Relaxed structures: amorphous Hf62La30Ta8 oxide

A learned potential made each cell by melting and quenching, and DFT then relaxed it at 0 K.

A cell of the glass, with its volume free (Hf22La11O68Ta3), relaxed in r2SCAN+rVV10:
104
Lattice="11.2467 0 0 0 11.2467 0 0 0 11.2467" pbc="T T T"
O 7.038 5.554 0.004
O 10.061 0.836 0.056
O 4.636 3.268 0.057
O 8.593 7.732 0.141
O 5.886 9.554 0.369
O 1.894 11.093 0.414
O 0.988 2.616 0.762
La 8.757 10.042 0.763
La 3.373 8.946 0.87
O 9.908 5.505 0.952
O 1.083 8.287 1.038
Hf 6.219 4.011 1.093
O 8.228 3.227 1.293
Hf 10.262 3.553 1.308
La 3.514 1.723 1.408
Hf 0.32 0.667 1.489
O 4.681 5.221 1.71
Hf 8.485 6.551 1.899
O 6.649 7.524 1.863
O 9.687 8.228 2.408
O 10.078 1.748 2.45
O 5.515 2.67 2.697
Ta 0.405 8.323 2.725
O 11.134 10.358 2.793
O 7.746 10.592 2.843
O 7.045 5.165 2.945
O 0.671 6.514 2.942
O 1.566 1.331 2.987
Hf 5.357 6.388 3.007
La 7.768 1.7 3.137
O 10.933 4.109 3.137
O 4.265 8.116 3.23
O 4.179 0.587 3.509
O 9.121 6.138 3.79
O 1.905 8.773 3.893
La 5.766 9.814 3.876
Hf 10.954 5.65 4.438
La 9.115 9.477 4.493
La 10.83 2.176 4.6
La 2.176 11.019 4.571
Hf 4.774 2.27 4.731
O 8.646 3.287 4.717
O 4.313 5.938 4.74
O 7.129 8.11 4.773
Hf 7.847 4.991 4.96
O 8.99 0.626 5.132
O 10.863 7.969 5.113
O 6.418 1.41 5.226
O 5.844 4.001 5.226
Hf 3.232 7.682 5.182
O 1.686 6.14 5.362
O 3.947 9.618 5.553
O 0.182 4.108 5.765
O 3.197 3.625 5.869
O 0.965 1.039 6.082
O 3.75 1.135 6.229
O 9.456 5.554 6.166
O 6.342 10.352 6.261
Ta 5.024 5.187 6.556
Hf 7.734 0.534 6.672
Ta 1.834 4.748 6.679
O 4.829 7.169 6.716
O 6.929 5.625 6.799
O 8.692 9.92 6.798
O 2.25 8.159 6.927
Hf 0.256 7.96 6.999
La 7.068 8.086 7.217
Hf 4.542 10.71 7.189
Hf 2.061 1.563 7.633
Hf 10.127 4.54 7.737
O 3.329 5.381 7.684
O 0.508 6.052 7.762
O 0.265 9.857 7.88
O 0.844 3.486 7.963
O 8.575 3.31 8.118
O 5.494 4.042 8.178
O 9.805 7.943 8.173
O 5.876 0.858 8.282
O 2.79 11.025 8.255
O 8.868 0.644 8.457
O 5.119 9.419 8.651
Hf 9.571 9.874 8.656
La 3.659 7.384 8.896
O 3.05 2.728 9.111
Hf 7.279 4.891 9.12
O 9.157 5.618 9.111
O 6.34 6.754 9.107
O 0.863 1.21 9.24
Hf 5.001 2.46 9.508
O 7.709 9.417 9.561
Hf 1.258 10.483 9.686
Hf 8.775 1.938 10.028
O 2.312 8.83 10.014
Hf 6.081 10.746 10.029
Hf 1.143 3.304 10.091
O 6.964 3.136 10.201
O 10.309 3.322 10.325
O 1.186 5.206 10.368
La 10.804 6.893 10.446
O 10.695 9.651 10.369
O 4.609 0.731 10.686
O 7.504 0.601 10.927
Hf 6.532 7.633 10.954
O 4.5 7.375 11.067

A cell of the glass, with its volume free (Hf22La11O68Ta3), relaxed in r2SCAN+rVV10:
104
Lattice="11.2091 0 0 0 11.2091 0 0 0 11.2091" pbc="T T T"
Hf 7.112 2.718 0.14
Hf 5.516 7.395 0.054
O 2.028 5.112 0.208
O 2.655 10.506 0.215
La 0.053 3.783 0.313
Ta 1.411 9.123 0.295
O 11.032 1.448 0.715
O 3.643 1.897 0.855
O 6.974 6.238 1.048
O 4.163 8.455 1.124
O 5.698 3.689 1.163
Hf 3.488 3.998 1.191
O 6.716 8.839 1.224
O 8.512 3.602 1.253
O 8.904 10.802 1.282
O 4.387 5.902 1.365
La 5.212 10.598 1.402
Hf 8.954 5.55 1.48
O 1.682 7.715 1.56
O 9.371 7.556 1.76
La 1.785 0.991 1.886
O 0.564 9.911 2.075
O 1.67 3.42 2.194
O 10.793 5.187 2.309
O 6.129 1.403 2.471
Hf 6.064 5.065 2.583
Hf 3.455 7.334 2.627
Hf 10.018 10.763 2.91
O 4.219 3.892 3.193
La 0.014 7.569 3.192
O 7.996 5.73 3.35
La 7.555 8.119 3.296
O 3.653 0.921 3.604
O 5.187 6.647 3.633
O 0.334 0.649 3.738
O 2.082 6.287 3.7
Ta 5.1 2.167 3.8
Hf 0.822 4.378 3.915
O 3.719 8.963 3.87
O 9.575 9.168 3.939
O 9.036 0.647 4.331
O 6.395 3.913 4.347
O 10.191 3.48 4.427
O 6.515 9.898 4.557
O 1.299 2.65 4.984
O 11.049 5.932 5.063
La 2.121 10.607 5.057
O 6 1.277 5.258
Hf 10.653 1.677 5.285
O 0.943 8.529 5.346
La 8.632 4.762 5.437
Hf 5.043 8.789 5.447
La 4.659 5.239 5.542
O 2.208 4.829 5.57
Hf 7.654 0.034 5.728
O 6.526 7.316 5.668
O 4.099 2.878 5.808
Hf 1.596 6.741 5.976
O 0.157 0.038 6.331
O 3.559 7.433 6.327
O 4.152 10.383 6.258
O 8.858 1.794 6.549
Hf 2.235 3.189 6.734
O 8.384 9.734 6.738
Hf 4.726 1.13 6.905
O 2.602 1.16 6.89
O 8.832 6.78 7.114
La 10.477 9.068 7.151
O 0.25 2.51 7.354
O 6.615 0.483 7.513
O 6.148 5.57 7.492
Ta 7.058 7.296 7.581
O 5.878 8.89 7.6
O 0.853 6.647 7.816
O 9.296 4.332 7.851
O 3.131 4.724 7.977
O 1.546 9.88 8.127
Hf 1.119 0.574 8.193
Hf 9.58 2.413 8.247
O 4.79 2.602 8.349
La 3.567 8.933 8.573
O 4.312 0.081 8.792
Hf 10.201 5.928 8.77
O 10.45 0.587 8.879
Hf 5.124 4.549 8.994
O 10.017 7.884 9.084
Hf 6.364 10.66 9.213
O 0.495 4.672 9.381
O 7.028 7.307 9.517
O 1.985 1.701 9.621
Hf 2.213 5.802 9.569
O 4.34 6.41 9.745
O 6.753 3.945 9.893
O 8.198 10.455 9.887
Hf 3.909 1.715 10.053
O 1.951 7.824 10.127
O 8.828 2.104 10.163
O 5.322 9.263 10.235
O 3.898 3.768 10.396
O 5.978 0.956 10.694
O 9.631 5.714 10.74
Hf 9.776 0.341 10.815
O 10.992 9.8 10.783
La 8.78 8.398 10.907

A cell of the glass, with its volume free (Hf22La10O64Ta2), relaxed in r2SCAN+rVV10:
98
Lattice="11.1449 0 0 0 11.1449 0 0 0 11.1449" pbc="T T T"
O 7.327 0.612 0.061
Ta 4.908 2.57 0.104
O 4.67 0.751 0.233
La 0.752 10.924 0.168
La 1.556 4.211 0.462
Hf 8.144 2.571 0.582
O 9.857 9.858 0.581
Hf 5.497 8.209 0.898
La 9.197 6.19 1.008
O 1.147 2.038 1.097
O 6.978 6.875 1.104
O 2 9.14 1.051
O 2.354 6.229 1.423
O 7.249 9.58 1.423
O 8.135 4.304 1.471
O 4.003 3.492 1.624
Hf 6.1 0.124 1.789
O 6.17 2.261 1.772
O 9.303 1.57 1.876
O 4.728 9.838 1.882
O 10.823 4.172 2.194
O 4.73 7.125 2.49
O 0.529 0.02 2.576
Hf 11.063 2.068 2.652
La 9.465 10.264 2.919
La 2.704 10.237 3.007
Ta 4.805 2.995 3.336
La 6.611 5.96 3.254
Hf 2.992 6.413 3.275
O 4.51 1.093 3.41
O 9.04 6.318 3.475
O 7.146 0.048 3.625
O 6.429 3.656 3.93
O 3.733 4.609 3.915
O 1.131 6.048 4.012
Hf 10.644 4.896 4.107
O 10.055 1.004 4.342
O 2.728 8.206 4.311
O 7.105 8.166 4.273
O 10.392 8.62 4.282
O 0.522 3.024 4.449
O 2.222 0.672 4.941
O 4.539 10.013 4.873
Hf 8.878 7.625 5.148
Hf 6.622 9.955 5.15
La 8.005 2.065 5.169
O 9.081 4.06 5.167
O 4.634 6.509 5.347
O 4.424 2.798 5.402
Hf 4.135 0.827 5.59
Hf 0.443 1.31 5.67
O 10.298 6.169 5.796
La 0.842 7.822 5.784
O 8.491 9.768 5.813
Hf 4.1 8.328 5.929
Hf 3.883 4.751 6.147
O 6.152 0.532 6.256
O 0.39 10.403 6.436
O 2.246 5.899 6.648
O 7.891 6.594 6.621
O 9.741 1.236 6.91
O 5.768 8.902 6.963
Hf 9.091 4.945 7.098
O 7.771 3.193 7.238
O 2.674 8.867 7.157
O 10.762 3.66 7.337
O 2.792 3.569 7.418
Hf 9.599 10.378 7.415
O 3.57 0.359 7.457
O 10.164 8.44 7.498
O 1.244 1.401 7.566
O 5.251 5.002 7.637
Hf 1.247 4.845 8.116
Hf 1.676 10.431 8.077
O 10.585 5.896 8.407
Hf 6.454 3.734 8.55
Hf 10.586 2.089 8.646
La 6.727 7.227 8.581
O 8.055 10.492 8.721
La 5.681 10.925 8.697
Hf 2.887 2.076 8.769
O 5.077 2.11 8.95
O 7.816 5.203 8.87
O 10.825 11.121 9.019
Hf 10.597 7.633 9.344
O 1.053 3.128 9.43
O 1.16 8.839 9.474
O 2.402 0.315 9.69
O 1.941 5.833 9.669
O 8.734 7.926 9.991
O 9.362 2.594 10.123
O 6.237 9.096 10.165
O 3.383 3.272 10.366
O 6.503 3.438 10.592
O 4.141 7.58 10.713
Hf 8.137 9.865 10.736
Hf 2.178 7.537 10.986
O 0.054 6.888 11.13

A cell of the glass, with its volume free (Hf22La11O68Ta3), relaxed in r2SCAN+rVV10:
104
Lattice="11.2729 0 0 0 11.2729 0 0 0 11.2729" pbc="T T T"
O 2.045 3.457 0.041
Ta 9.051 2.889 0.245
Hf 5.167 6.073 0.226
O 1.528 9.669 0.219
Hf 6.078 9.242 0.392
Hf 2.829 11.193 0.449
Hf 5.908 1.308 0.615
Hf 9.939 6.304 0.728
O 6.722 7.322 0.84
O 3.915 1.793 0.877
O 7.242 11.007 0.939
O 3.088 6.056 1.108
O 7.364 2.646 1.308
O 1.294 0.924 1.408
La 10.608 10.68 1.411
Hf 0.719 2.882 1.461
O 10.603 8.131 1.636
O 10.955 4.68 1.712
O 9.972 1.932 1.755
La 1.709 7.889 1.787
O 5.308 5.297 2.158
O 5.737 9.369 2.44
O 2.491 3.381 2.543
O 3.348 10.865 2.623
O 5.637 1.164 2.692
O 9.202 6.295 2.731
O 8.248 9.049 2.824
Hf 3.638 1.697 3.009
Hf 7.267 10.847 3.041
Hf 3.355 5.091 3.097
La 6.766 7.186 3.203
O 9.271 11.221 3.317
La 6.684 3.625 3.443
O 3.418 7.856 3.42
O 1.438 5.885 3.486
O 0.218 2.852 3.593
Hf 9.842 8.077 3.589
Hf 9.558 1.904 3.788
Hf 10.721 4.925 3.782
O 8.986 3.83 3.858
O 4.45 3.355 4.031
O 0.278 9.024 4.021
Hf 4.277 9.56 3.973
O 7.591 1.495 4.447
O 2.656 1.54 4.787
O 6.538 5.55 4.826
O 6.197 10.475 4.769
O 10.53 6.604 4.971
O 3.718 5.486 5.083
O 5.594 8.094 5.153
O 8.479 8.085 5.274
O 10.428 1.376 5.449
La 1.84 7.493 5.42
Hf 0.96 2.284 5.501
O 3.07 9.73 5.524
O 11.149 4.226 5.729
O 5.125 1.619 5.902
Ta 6.825 0.804 6.145
La 10.731 10.45 6.117
Hf 4.037 3.361 6.183
Hf 5.228 6.309 6.194
Hf 6.957 9.071 6.421
O 8.313 10.723 6.373
O 2.077 3.712 6.467
Hf 9.613 7.04 6.778
O 1.187 0.849 6.976
O 0.006 8.287 6.968
O 5.372 4.497 7.133
O 3.487 7.071 7.055
La 3.42 0.099 7.239
O 5.978 10.664 7.361
O 7.541 1.862 7.463
Ta 0.482 4.379 7.612
O 8.278 5.896 7.844
O 5.944 7.709 7.788
O 8.524 8.501 7.797
O 3.79 2.403 8.007
O 11.035 6.047 8.029
O 10.64 3.025 8.083
O 10.58 10.528 8.379
O 2.815 9.553 8.595
La 7.107 3.841 8.719
Hf 3.901 7.994 8.773
O 1.802 4.162 8.97
La 8.368 10.992 9.069
La 0.287 1.223 9.297
Hf 7.659 7.291 9.302
La 0.369 8.395 9.358
O 2.335 7.02 9.474
O 2.559 0.923 9.966
O 8.308 2.073 10.039
Hf 3.59 2.766 9.983
O 6.475 5.78 9.957
O 7.161 9.196 9.991
O 5.573 2.384 10.196
O 4.09 4.785 10.297
O 9.389 7.361 10.326
Hf 2.093 5.362 10.643
O 10 11.234 10.729
O 4.622 7.941 10.771
O 10.878 2.823 10.927
O 8.79 4.721 11.235
O 0.522 6.508 11.234
O 4.794 10.779 11.257

A cell of the glass, with its volume free (Hf22La11O68Ta3), relaxed in r2SCAN+rVV10:
104
Lattice="11.2722 0 0 0 11.2722 0 0 0 11.2722" pbc="T T T"
Hf 3.461 1.725 0.098
Ta 10.608 0.737 0.188
O 4.916 6.794 0.479
La 0.275 4.337 0.67
O 7.238 5.507 0.765
O 10.382 6.34 0.802
La 4.272 9.327 0.801
O 5.288 1.351 0.921
O 8.753 0.275 1.004
Hf 8.565 7.048 1.064
O 9.157 8.996 1.176
O 11.269 10.57 1.453
O 11.13 2.005 1.58
O 2.98 11.262 1.604
O 2.376 5.557 1.852
O 3.221 2.423 2.038
O 1.916 8.493 2.036
Hf 5.834 6.189 2.155
O 7.103 7.759 2.382
O 5.151 4.331 2.51
Hf 1.582 10.436 2.743
O 5.319 10.404 2.745
Hf 9.378 10.414 2.656
Hf 4.599 1.07 2.946
O 4.578 7.771 2.927
Hf 3.112 4.131 3.112
O 10.117 4.092 3.088
O 7.262 5.235 3.519
O 6.419 1.731 3.601
Hf 11.032 2.313 3.708
O 9.542 0.855 3.779
O 9.448 6.924 3.826
Hf 2.641 7.485 3.793
Hf 6.148 8.951 3.813
O 1.015 0.676 3.946
O 1.425 3.468 3.944
O 10.894 9.702 3.938
O 7.93 9.889 3.909
Hf 6.135 3.616 4.246
Ta 9.034 5.12 4.219
O 2.44 9.474 4.299
O 3.61 5.696 4.429
O 4.227 2.972 4.459
O 3.768 0.455 4.643
O 0.932 6.899 4.598
O 8.057 3.347 5.055
O 6.183 7.256 5.107
Hf 10.74 8.035 5.094
La 7.762 0.689 5.372
O 11.09 1.974 5.747
O 5.718 9.932 5.708
Hf 11.267 11.181 5.708
O 3.442 7.909 5.839
Hf 3.613 10.12 5.838
La 2.44 2.266 5.856
O 9.435 5.2 6.032
O 5.913 4.572 6.112
Hf 4.756 6.32 6.069
O 9.411 10.557 6.318
O 1.946 0.058 6.491
O 0.46 9.207 6.53
O 9.676 7.804 6.789
O 6.608 2.136 6.989
La 7.456 8.122 6.967
Hf 7.797 4.073 7.077
O 3.651 3.936 7.431
O 4.159 1.232 7.526
O 1.386 5.681 7.701
O 5.328 7.175 7.792
O 11.118 0.297 7.907
O 9.34 3.164 7.864
O 3.499 9.881 7.873
Ta 5.099 2.85 8.009
O 7.904 5.93 7.994
O 1.609 2.346 8.205
La 2.249 7.853 8.228
Hf 10.35 9.596 8.181
La 10.349 5.834 8.288
Hf 2.021 0.116 8.614
O 8.256 9.547 8.627
Hf 10.819 2.189 8.7
O 6.595 3.873 8.881
La 5.445 10.874 8.852
Hf 2.121 4.298 8.96
O 10.854 7.845 9.133
O 1.125 9.726 9.146
O 0.089 3.957 9.527
O 3.787 5.471 9.563
O 4.859 2.289 9.829
La 6.246 6.146 9.76
O 7.316 0.408 9.955
O 3.434 0.06 10.147
O 0.845 1.014 10.32
O 10.104 10.384 10.263
O 9.646 2.06 10.428
O 1.246 5.943 10.443
O 8.052 7.678 10.552
O 6.037 9.489 10.628
O 2.766 8.077 10.666
Hf 8.099 9.843 10.658
O 2.485 3.489 10.913
La 7.156 2.204 11.103
Hf 3.037 6.178 11.256
La 0.334 8.397 11.271

A cell of the glass, with its volume free (Hf21La9O63Ta3), relaxed in r2SCAN+rVV10:
96
Lattice="10.9486 0 0 0 10.9486 0 0 0 10.9486" pbc="T T T"
Hf 7.112 1.321 0.383
O 10.449 7.301 0.459
O 10.808 4.331 0.56
O 6.488 3.256 0.716
O 5.813 5.969 0.691
O 8.306 5.235 0.97
O 3.156 1.658 1.142
O 4.153 9.609 1.298
O 8.108 10.648 1.257
O 7.866 8.018 1.358
O 0.906 9.123 1.415
Hf 4.835 4.334 1.542
O 10.875 2.12 1.597
Hf 9.219 3.5 1.684
Hf 6.256 9.35 1.669
O 3.105 5.197 1.761
La 2.848 7.589 1.893
O 5.974 0.477 2.086
La 1.137 0.237 2.237
Ta 7.164 6.446 2.156
O 8.043 2.09 2.619
La 1.34 3.977 2.704
O 5.694 7.67 2.704
La 10.172 8.039 2.689
Hf 4.239 1.118 2.779
O 0.992 6.36 2.864
O 4.768 2.985 2.987
Ta 8.37 0.237 3.126
O 6.103 5.073 3.162
O 10.078 10.536 3.331
O 9.905 4.112 3.438
O 8.368 6.427 3.636
O 7.312 9.655 3.662
O 2.235 2.041 3.837
O 1.586 8.682 3.943
O 3.21 10.701 3.898
O 3.494 7.024 4.485
La 6.543 3.059 4.705
Hf 1.51 6.715 4.798
O 4.945 1.384 4.948
O 7.987 0.798 4.965
O 10.435 7.219 4.997
Hf 9.634 5.304 5.06
O 0.924 4.849 5.195
La 5.779 6.636 5.169
Hf 3.133 9.116 5.207
O 5.114 9.006 5.328
Hf 3.046 1.318 5.506
O 7.782 4.832 5.824
Hf 6.863 9.934 5.788
O 5.137 4.519 6.178
O 9.852 3.112 6.319
O 0.115 10.836 6.339
O 1.939 7.827 6.529
O 7.285 8.065 6.487
Hf 9.47 1.059 6.64
O 2.761 10.572 6.562
O 1.932 2.077 6.963
La 10.241 8.562 6.992
O 8.529 10.232 6.992
O 7.598 2.172 7.06
O 9.906 5.622 7.073
O 5.888 10.871 7.327
La 0.971 4.155 7.541
Hf 8.568 4.121 7.639
Hf 1.358 0.345 8.016
O 3.05 5.547 7.972
Hf 4.745 4.507 8.104
O 4.486 2.402 8.165
Ta 6.28 1.444 8.324
O 10.461 1.258 8.415
Hf 2.488 7.458 8.47
O 1.089 9.265 8.495
O 4.261 8.443 8.575
O 6.755 3.544 8.778
O 5.845 5.988 8.871
La 7.196 8.104 8.898
O 10.1 3.814 9.046
O 0.785 6.424 9.098
O 9.532 8.514 9.239
O 8.366 5.756 9.297
O 2.964 0.217 9.377
O 7.602 0.748 9.437
O 1.63 2.622 9.632
Hf 3.515 2.121 10.122
Hf 4.09 9.672 10.149
O 5.314 1.026 10.235
Hf 10.221 5.762 10.208
Hf 10.73 2.118 10.322
Hf 6.854 4.842 10.311
O 4.391 3.962 10.362
O 2.47 8.302 10.433
Hf 0.273 8.986 10.386
O 0.289 0.098 10.612
O 6.071 9.268 10.579
O 8.804 2.405 10.934
